Relaxed structures from a DFT study of the reaction Mo(CO)6 → Mo(CO)5* + CO* (dissociative adsorption) on bare Cu(111)

They can include metastable forms and reference structures, such as a clean host or a free molecule. Learned potentials proposed many of the starting structures, and made any amorphous part.

A slab (C6Cu64MoO6), relaxed in r2SCAN+rVV10 with the first 32 atoms held:
77
Lattice="10.07 0 0 -5.035 8.7209 0 0 0 25" pbc="T T F"
Cu 0 1.454 6
Cu 2.518 1.454 6
Cu 5.035 1.454 6
Cu 7.553 1.454 6
Cu -1.259 3.634 6
Cu 1.259 3.634 6
Cu 3.776 3.634 6
Cu 6.294 3.634 6
Cu -2.517 5.814 6
Cu 0 5.814 6
Cu 2.517 5.814 6
Cu 5.035 5.814 6
Cu -3.776 7.994 6
Cu -1.259 7.994 6
Cu 1.259 7.994 6
Cu 3.776 7.994 6
Cu 1.259 0.727 8.056
Cu 3.776 0.727 8.056
Cu 6.294 0.727 8.056
Cu 8.811 0.727 8.056
Cu 0 2.907 8.056
Cu 2.517 2.907 8.056
Cu 5.035 2.907 8.056
Cu 7.552 2.907 8.056
Cu -1.259 5.087 8.056
Cu 1.259 5.087 8.056
Cu 3.776 5.087 8.056
Cu 6.294 5.087 8.056
Cu -2.518 7.267 8.056
Cu 0 7.267 8.056
Cu 2.518 7.267 8.056
Cu 5.035 7.267 8.056
Cu 2.514 0.002 10.09
Cu 5.025 0.014 10.099
Cu 7.544 0.02 10.114
Cu 10.066 0.003 10.089
Cu 1.254 2.182 10.089
Cu 3.781 2.201 10.121
Cu 6.298 2.181 10.109
Cu 8.799 2.187 10.122
Cu -2.516 4.356 10.109
Cu -0.022 4.358 10.114
Cu 2.512 4.367 10.079
Cu 5.032 4.362 10.096
Cu -1.276 6.542 10.099
Cu 1.266 6.537 10.101
Cu 3.767 6.542 10.079
Cu 6.278 6.526 10.121
Cu 0.016 1.444 12.107
Cu 2.518 1.451 12.131
Cu 1.252 3.626 12.096
Cu 6.268 3.648 12.139
Cu -0.012 5.838 12.113
Cu -3.774 7.995 12.131
Cu -1.269 8 12.133
Cu 1.232 7.992 12.113
Cu 3.78 8.004 12.095
Cu 7.55 1.444 12.221
Cu 5.037 1.463 12.155
Cu -1.252 3.64 12.221
Cu 3.751 3.642 12.178
Cu -2.525 5.807 12.156
Cu 2.486 5.832 12.172
Cu 5.015 5.832 12.178
C 3.7 5.135 13.584
Mo 7.452 2.968 14.524
C 7.95 0.982 14.591
C -0.647 3.518 14.59
O 3.729 5.119 14.748
C 5.501 2.417 14.913
O 0.429 3.807 14.893
C 6.957 4.933 14.913
O 3.195 8.626 14.896
O 4.473 2.103 15.305
O -3.355 5.981 15.306
C 7.69 2.831 16.496
O 7.85 2.738 17.625

A slab (C6Cu64MoO6), relaxed in r2SCAN+rVV10 with the first 32 atoms held:
77
Lattice="10.07 0 0 -5.035 8.7209 0 0 0 25" pbc="T T F"
Cu 0 1.454 6
Cu 2.518 1.454 6
Cu 5.035 1.454 6
Cu 7.553 1.454 6
Cu -1.259 3.634 6
Cu 1.259 3.634 6
Cu 3.776 3.634 6
Cu 6.294 3.634 6
Cu -2.517 5.814 6
Cu 0 5.814 6
Cu 2.517 5.814 6
Cu 5.035 5.814 6
Cu -3.776 7.994 6
Cu -1.259 7.994 6
Cu 1.259 7.994 6
Cu 3.776 7.994 6
Cu 1.259 0.727 8.056
Cu 3.776 0.727 8.056
Cu 6.294 0.727 8.056
Cu 8.811 0.727 8.056
Cu 0 2.907 8.056
Cu 2.517 2.907 8.056
Cu 5.035 2.907 8.056
Cu 7.552 2.907 8.056
Cu -1.259 5.087 8.056
Cu 1.259 5.087 8.056
Cu 3.776 5.087 8.056
Cu 6.294 5.087 8.056
Cu -2.518 7.267 8.056
Cu 0 7.267 8.056
Cu 2.518 7.267 8.056
Cu 5.035 7.267 8.056
Cu 2.508 0.003 10.088
Cu 5.031 0.021 10.115
Cu 7.548 0.014 10.099
Cu 10.059 0.001 10.09
Cu 1.25 2.182 10.089
Cu 3.775 2.187 10.122
Cu 6.276 2.181 10.109
Cu 8.792 2.202 10.121
Cu -0.007 4.368 10.078
Cu 2.526 4.358 10.113
Cu 5.02 4.356 10.109
Cu 7.542 4.362 10.098
Cu -1.264 6.542 10.079
Cu 1.239 6.538 10.099
Cu 3.78 6.542 10.099
Cu 6.297 6.525 10.123
Cu 2.485 1.445 12.105
Cu -0.018 1.451 12.128
Cu 1.248 3.625 12.095
Cu 6.302 3.647 12.141
Cu 2.511 5.838 12.113
Cu -3.797 7.995 12.128
Cu -1.281 8.005 12.095
Cu 1.267 7.993 12.115
Cu 3.768 7.999 12.134
Cu 5.02 1.444 12.224
Cu 7.533 1.463 12.157
Cu -1.249 3.642 12.178
Cu 3.751 3.641 12.219
Cu -2.515 5.832 12.181
Cu 0.014 5.832 12.17
Cu 5.024 5.806 12.156
C -1.191 5.133 13.585
Mo 5.116 2.975 14.526
C 4.612 0.99 14.596
C 3.144 3.528 14.589
O -1.222 5.117 14.749
C 7.065 2.422 14.917
O 2.069 3.819 14.892
C 5.613 4.94 14.91
O -0.705 8.634 14.902
O 8.094 2.107 15.308
O 5.858 5.988 15.3
C 4.878 2.844 16.497
O 4.719 2.757 17.626

A slab (C6Cu64MoO6), relaxed in r2SCAN+rVV10 with the first 32 atoms held:
77
Lattice="10.07 0 0 -5.035 8.7209 0 0 0 25" pbc="T T F"
Cu 0 1.454 6
Cu 2.518 1.454 6
Cu 5.035 1.454 6
Cu 7.552 1.454 6
Cu -1.259 3.634 6
Cu 1.259 3.634 6
Cu 3.776 3.634 6
Cu 6.294 3.634 6
Cu -2.518 5.814 6
Cu 0 5.814 6
Cu 2.518 5.814 6
Cu 5.035 5.814 6
Cu -3.776 7.994 6
Cu -1.259 7.994 6
Cu 1.259 7.994 6
Cu 3.776 7.994 6
Cu 1.259 0.727 8.056
Cu 3.776 0.727 8.056
Cu 6.294 0.727 8.056
Cu 8.811 0.727 8.056
Cu 0 2.907 8.056
Cu 2.518 2.907 8.056
Cu 5.035 2.907 8.056
Cu 7.552 2.907 8.056
Cu -1.259 5.087 8.056
Cu 1.259 5.087 8.056
Cu 3.776 5.087 8.056
Cu 6.294 5.087 8.056
Cu -2.518 7.267 8.056
Cu 0 7.267 8.056
Cu 2.518 7.267 8.056
Cu 5.035 7.267 8.056
Cu 2.509 0.005 10.1
Cu 5.028 0.005 10.102
Cu 7.544 0.004 10.099
Cu 10.061 0.005 10.102
Cu 1.25 2.185 10.102
Cu 3.769 2.185 10.102
Cu 6.284 2.184 10.099
Cu 8.804 2.184 10.099
Cu -0.007 4.366 10.1
Cu 2.509 4.366 10.1
Cu 5.026 4.366 10.099
Cu 7.545 4.367 10.099
Cu -1.267 6.544 10.102
Cu 1.252 6.545 10.1
Cu 3.767 6.545 10.1
Cu 6.286 6.544 10.102
Cu -0.011 1.46 12.141
Cu 2.508 1.46 12.134
Cu 5.026 1.46 12.141
Cu 7.543 1.459 12.131
Cu -1.269 3.639 12.131
Cu 1.249 3.642 12.137
Cu 3.766 3.642 12.137
Cu 6.284 3.639 12.131
Cu -2.527 5.819 12.141
Cu -0.007 5.819 12.137
Cu 2.508 5.82 12.141
Cu 5.023 5.819 12.137
Cu -3.787 8 12.134
Cu -1.268 8 12.134
Cu 1.251 7.998 12.137
Cu 3.764 7.998 12.137
O -0.189 1.554 15.171
O 5.205 1.581 15.17
O -2.495 5.625 15.175
C -1.041 2.054 15.746
C 6.062 2.072 15.744
C -2.506 4.637 15.749
Mo 7.551 2.919 16.88
C 7.539 1.241 18.064
C -1.063 3.74 18.074
C 6.103 3.757 18.075
O 7.535 0.309 18.722
O -0.254 4.191 18.741
O 5.299 4.217 18.741

A slab (C6Cu64MoO6), relaxed in r2SCAN+rVV10 with the first 32 atoms held:
77
Lattice="10.07 0 0 -5.035 8.7209 0 0 0 25" pbc="T T F"
Cu 0 1.454 6
Cu 2.518 1.454 6
Cu 5.035 1.454 6
Cu 7.553 1.454 6
Cu -1.259 3.634 6
Cu 1.259 3.634 6
Cu 3.776 3.634 6
Cu 6.294 3.634 6
Cu -2.517 5.814 6
Cu 0 5.814 6
Cu 2.517 5.814 6
Cu 5.035 5.814 6
Cu -3.776 7.994 6
Cu -1.259 7.994 6
Cu 1.259 7.994 6
Cu 3.776 7.994 6
Cu 1.259 0.727 8.056
Cu 3.776 0.727 8.056
Cu 6.294 0.727 8.056
Cu 8.811 0.727 8.056
Cu 0 2.907 8.056
Cu 2.517 2.907 8.056
Cu 5.035 2.907 8.056
Cu 7.552 2.907 8.056
Cu -1.259 5.087 8.056
Cu 1.259 5.087 8.056
Cu 3.776 5.087 8.056
Cu 6.294 5.087 8.056
Cu -2.518 7.267 8.056
Cu 0 7.267 8.056
Cu 2.518 7.267 8.056
Cu 5.035 7.267 8.056
Cu 2.509 0.004 10.089
Cu 5.033 0.007 10.105
Cu 7.539 0.005 10.118
Cu 1.26 2.178 10.092
Cu 3.8 2.164 10.136
Cu 6.283 2.195 10.119
Cu 8.806 2.183 10.08
Cu 0.008 4.361 10.075
Cu 2.52 4.365 10.086
Cu 5.028 4.369 10.089
Cu 7.542 4.364 10.093
Cu -1.282 6.538 10.112
Cu 1.252 6.548 10.084
Cu 6.281 6.546 10.093
Cu 3.782 6.561 10.146
Cu 5.002 8.716 10.12
Cu 0.02 1.47 12.112
Cu 2.518 1.451 12.133
Cu 7.59 1.517 12.121
Cu 1.264 3.631 12.118
Cu 3.758 3.625 12.117
Cu -1.232 3.657 12.084
Cu -0.021 5.794 12.096
Cu 2.507 5.792 12.119
Cu 1.217 7.936 12.134
Cu -3.799 8.023 12.121
Cu -1.294 7.996 12.114
Cu 6.28 3.651 12.161
Cu -2.533 5.829 12.198
Cu 5.007 5.833 12.197
Cu 5.08 1.424 12.28
Cu 3.71 8.033 12.288
C 6.269 5.106 13.594
Mo 6.901 0.401 14.451
C 5.163 1.488 14.692
C 8.005 2.116 14.667
C 0.826 7.367 14.669
C 3.631 8.088 14.732
O 6.269 5.031 14.756
O -1.441 3.025 14.991
O 0.272 6.416 15.001
O 4.263 2.072 15.111
O 4.561 7.579 15.18
C 6.872 0.41 16.445
O 6.859 0.415 17.587

A slab (C6Cu64MoO6), relaxed in r2SCAN+rVV10 with the first 32 atoms held:
77
Lattice="10.07 0 0 -5.035 8.7209 0 0 0 25" pbc="T T F"
Cu 0 1.454 6
Cu 2.518 1.454 6
Cu 5.035 1.454 6
Cu 7.553 1.454 6
Cu -1.259 3.634 6
Cu 1.259 3.634 6
Cu 3.776 3.634 6
Cu 6.294 3.634 6
Cu -2.517 5.814 6
Cu 0 5.814 6
Cu 2.517 5.814 6
Cu 5.035 5.814 6
Cu -3.776 7.994 6
Cu -1.259 7.994 6
Cu 1.259 7.994 6
Cu 3.776 7.994 6
Cu 1.259 0.727 8.056
Cu 3.776 0.727 8.056
Cu 6.294 0.727 8.056
Cu 8.811 0.727 8.056
Cu 0 2.907 8.056
Cu 2.517 2.907 8.056
Cu 5.035 2.907 8.056
Cu 7.552 2.907 8.056
Cu -1.259 5.087 8.056
Cu 1.259 5.087 8.056
Cu 3.776 5.087 8.056
Cu 6.294 5.087 8.056
Cu -2.518 7.267 8.056
Cu 0 7.267 8.056
Cu 2.518 7.267 8.056
Cu 5.035 7.267 8.056
Cu 2.509 0.003 10.091
Cu 7.556 0.001 10.055
Cu 10.047 0.004 10.105
Cu 1.247 2.189 10.087
Cu 3.77 2.187 10.085
Cu 6.294 2.173 10.095
Cu 8.792 2.2 10.137
Cu -0.031 4.355 10.124
Cu 2.506 4.366 10.085
Cu 5.029 4.371 10.104
Cu 7.541 4.369 10.12
Cu -1.266 6.544 10.086
Cu 6.286 6.54 10.107
Cu 1.265 6.551 10.107
Cu 0.02 8.713 10.096
Cu 3.795 6.541 10.158
Cu 4.989 1.441 12.091
Cu 0.005 1.479 12.121
Cu 2.496 1.466 12.121
Cu 1.237 3.641 12.128
Cu 3.738 3.63 12.105
Cu 6.245 3.576 12.12
Cu 0.016 5.825 12.118
Cu 2.518 5.786 12.133
Cu -2.487 5.878 12.133
Cu -3.788 8.023 12.112
Cu -1.255 8.024 12.096
Cu 7.544 1.445 12.16
Cu 1.257 7.987 12.191
Cu 3.79 7.991 12.195
Cu -1.322 3.672 12.29
Cu 5.083 5.784 12.289
C 2.518 8.708 13.591
Mo 6.915 4.707 14.447
C 5.816 2.989 14.673
C -1.416 3.617 14.688
C 5.15 5.736 14.729
C -2.115 6.462 14.659
O 7.556 0.062 14.753
O 5.192 2.081 15
O -1.564 7.417 14.988
O -0.519 3.032 15.114
O 4.217 6.242 15.176
C 6.95 4.706 16.441
O 6.972 4.708 17.583

A slab (C6Cu64MoO6), relaxed in r2SCAN+rVV10 with the first 32 atoms held:
77
Lattice="10.07 0 0 -5.035 8.7209 0 0 0 25" pbc="T T F"
Cu 0 1.454 6
Cu 2.518 1.454 6
Cu 5.035 1.454 6
Cu 7.553 1.454 6
Cu -1.259 3.634 6
Cu 1.259 3.634 6
Cu 3.776 3.634 6
Cu 6.294 3.634 6
Cu -2.517 5.814 6
Cu 0 5.814 6
Cu 2.517 5.814 6
Cu 5.035 5.814 6
Cu -3.776 7.994 6
Cu -1.259 7.994 6
Cu 1.259 7.994 6
Cu 3.776 7.994 6
Cu 1.259 0.727 8.056
Cu 3.776 0.727 8.056
Cu 6.294 0.727 8.056
Cu 8.811 0.727 8.056
Cu 0 2.907 8.056
Cu 2.517 2.907 8.056
Cu 5.035 2.907 8.056
Cu 7.552 2.907 8.056
Cu -1.259 5.087 8.056
Cu 1.259 5.087 8.056
Cu 3.776 5.087 8.056
Cu 6.294 5.087 8.056
Cu -2.518 7.267 8.056
Cu 0 7.267 8.056
Cu 2.518 7.267 8.056
Cu 5.035 7.267 8.056
Cu 2.511 0.003 10.088
Cu 5.027 0.04 10.133
Cu 7.55 0.002 10.089
Cu 1.238 2.174 10.113
Cu 3.775 2.187 10.104
Cu 6.295 2.174 10.121
Cu 8.803 2.181 10.093
Cu -0.003 4.379 10.076
Cu 2.513 4.364 10.084
Cu 5.026 4.358 10.118
Cu 7.546 4.365 10.081
Cu 3.791 6.546 10.146
Cu 6.267 6.526 10.121
Cu -1.266 6.554 10.093
Cu 1.257 6.551 10.087
Cu 5.027 8.72 10.092
Cu 2.493 1.439 12.112
Cu 1.221 3.643 12.1
Cu 3.694 3.643 12.131
Cu 6.36 3.65 12.123
Cu -1.232 3.662 12.086
Cu -2.502 5.839 12.113
Cu -0.008 5.836 12.121
Cu 2.484 5.832 12.121
Cu -3.771 7.976 12.119
Cu -1.27 8.011 12.128
Cu 1.233 8 12.116
Cu -0.002 1.448 12.198
Cu 7.552 1.448 12.161
Cu 3.77 7.977 12.195
Cu 5.021 1.525 12.279
Cu 5.026 5.751 12.288
C 8.811 0.716 13.594
Mo 5.043 3.603 14.448
C 5.11 1.552 14.681
C 3.003 3.585 14.677
C 7.081 3.701 14.657
C 5.028 5.647 14.734
O 8.744 0.746 14.757
O 1.904 3.592 15.013
O -1.89 3.793 14.98
O 5.163 0.48 15.1
O 5.049 6.707 15.182
C 5.051 3.561 16.442
O 5.057 3.534 17.585

A slab (C6Cu64MoO6), relaxed in r2SCAN+rVV10 with the first 32 atoms held:
77
Lattice="10.07 0 0 -5.035 8.7209 0 0 0 25" pbc="T T F"
Cu 0 1.454 6
Cu 2.518 1.454 6
Cu 5.035 1.454 6
Cu 7.552 1.454 6
Cu -1.259 3.634 6
Cu 1.259 3.634 6
Cu 3.776 3.634 6
Cu 6.294 3.634 6
Cu -2.518 5.814 6
Cu 0 5.814 6
Cu 2.518 5.814 6
Cu 5.035 5.814 6
Cu -3.776 7.994 6
Cu -1.259 7.994 6
Cu 1.259 7.994 6
Cu 3.776 7.994 6
Cu 1.259 0.727 8.056
Cu 3.776 0.727 8.056
Cu 6.294 0.727 8.056
Cu 8.811 0.727 8.056
Cu 0 2.907 8.056
Cu 2.518 2.907 8.056
Cu 5.035 2.907 8.056
Cu 7.552 2.907 8.056
Cu -1.259 5.087 8.056
Cu 1.259 5.087 8.056
Cu 3.776 5.087 8.056
Cu 6.294 5.087 8.056
Cu -2.518 7.267 8.056
Cu 0 7.267 8.056
Cu 2.518 7.267 8.056
Cu 5.035 7.267 8.056
Cu 2.509 0.004 10.087
Cu 10.06 0.009 10.085
Cu -1.27 2.209 10.117
Cu 1.245 2.188 10.09
Cu 3.769 2.186 10.087
Cu 6.286 2.181 10.089
Cu -0.03 4.356 10.117
Cu 2.504 4.364 10.086
Cu 5.03 4.37 10.109
Cu 7.54 4.368 10.12
Cu -1.264 6.546 10.089
Cu 3.794 6.53 10.141
Cu 6.283 6.541 10.109
Cu 1.259 6.552 10.109
Cu 0.02 8.709 10.105
Cu 2.508 8.714 10.11
Cu 4.998 1.45 12.09
Cu -0.016 1.473 12.126
Cu 2.491 1.469 12.122
Cu 7.559 1.455 12.11
Cu 1.234 3.638 12.126
Cu 3.739 3.629 12.109
Cu 6.252 3.579 12.131
Cu 0.002 5.808 12.11
Cu 2.53 5.786 12.121
Cu -2.491 5.878 12.132
Cu -3.791 8.029 12.108
Cu -1.274 8.028 12.09
Cu 3.807 7.998 12.121
Cu 1.267 7.99 12.224
Cu -1.324 3.671 12.282
Cu 5.082 5.786 12.287
C 1.399 7.903 14.053
Mo 6.872 4.75 14.459
C 5.842 2.991 14.668
C -1.425 3.729 14.742
C 5.097 5.777 14.678
C -2.192 6.522 14.667
O 5.277 2.043 14.992
O -1.656 7.488 14.991
O 4.171 6.315 15.106
O -0.501 3.197 15.176
O 1.473 7.851 15.186
C 6.836 4.771 16.45
O 6.811 4.785 17.593
